Relaxed structures from a DFT study of the aqueous cleavage of the Si-O bond of Si(CH3)3-OSi(OH)3 (a cluster model of a silylated oxide or low-k film) by water (helped by acetic acid); 3 further explicit waters

They can include metastable forms and fragments. Learned potentials proposed many of the starting structures.

The reactants' complex (5 C, 24 H, 10 O and 2 Si atoms, singlet), relaxed in B3LYP-D4 in a continuum of water:
41
pbc="F F F"
C 2.702 1.558 -0.423
Si 1.031 0.892 -0.915
C -0.308 2.134 -0.538
C 0.998 0.401 -2.712
O 0.747 -0.498 -0.037
Si 0.405 -1.173 1.395
O 1.714 -1.815 2.11
O -0.625 -2.431 1.155
O -0.253 -0.052 2.403
O 3.564 0.02 2.79
C -3.286 -0.003 -2.162
C -2.586 -1.139 -1.483
O -2.653 -1.342 -0.265
O -1.894 -1.905 -2.292
O -2.722 0.703 1.621
O 1.555 1.806 3.357
O -0.524 -3.857 -1.216
H 2.959 2.449 -1.02
H 2.709 1.846 0.64
H 3.491 0.803 -0.579
H -0.158 3.048 -1.137
H -1.303 1.729 -0.778
H -0.299 2.419 0.526
H 1.751 -0.376 -2.924
H 0.009 0.007 -2.994
H 1.216 1.27 -3.354
H 0.339 -3.923 -1.653
H -1.452 -2.169 0.679
H -1.15 0.305 2.156
H -2.684 1.561 1.171
H 4.017 0.341 1.996
H -2.543 0.61 -2.695
H -3.985 -0.403 -2.913
H -3.827 0.61 -1.432
H 2.452 -1.192 2.354
H -2.851 0.048 0.898
H 2.932 0.743 3.03
H 0.827 1.204 3.073
H 1.412 1.948 4.305
H -1.39 -2.655 -1.823
H -0.335 -3.523 -0.311

The products' complex (5 C, 24 H, 10 O and 2 Si atoms, singlet), relaxed in B3LYP-D4 in a continuum of water:
41
pbc="F F F"
C 3.804 -0.26 -1.572
Si 2.232 0.733 -1.442
C 1.796 1.531 -3.069
C 2.296 1.967 -0.051
O -1.368 0.721 -0.349
Si -2.699 -0.103 -0.859
O -3.187 0.31 -2.36
O -3.871 0.236 0.224
O -2.359 -1.699 -0.991
O -1.632 -2.499 1.447
C -1.336 0.897 4.49
C -1.733 0.703 3.058
O -0.924 1.284 2.195
O -2.715 0.043 2.709
O 0.972 -0.309 -1.011
O -0.097 -2.213 -2.554
O 0.932 -1.564 1.438
H 4.039 -0.752 -0.614
H 4.654 0.389 -1.842
H 3.714 -1.04 -2.346
H 0.847 2.086 -2.991
H 1.686 0.774 -3.863
H 2.582 2.239 -3.382
H 2.488 1.465 0.911
H 1.343 2.516 0.032
H 3.1 2.703 -0.219
H -3.411 1.233 -2.548
H -3.565 0.207 1.163
H -2.099 -2.114 -0.117
H -2.105 -1.875 2.025
H -0.687 -2.197 1.483
H -1.099 1.954 4.678
H -2.132 0.553 5.16
H -0.419 0.314 4.677
H -1.166 1.078 1.239
H -0.472 0.369 -0.626
H 0.702 -1.035 -1.639
H 0.236 -3.109 -2.393
H -0.952 -2.164 -2.068
H 1.602 -2.263 1.412
H 1.002 -1.109 0.565
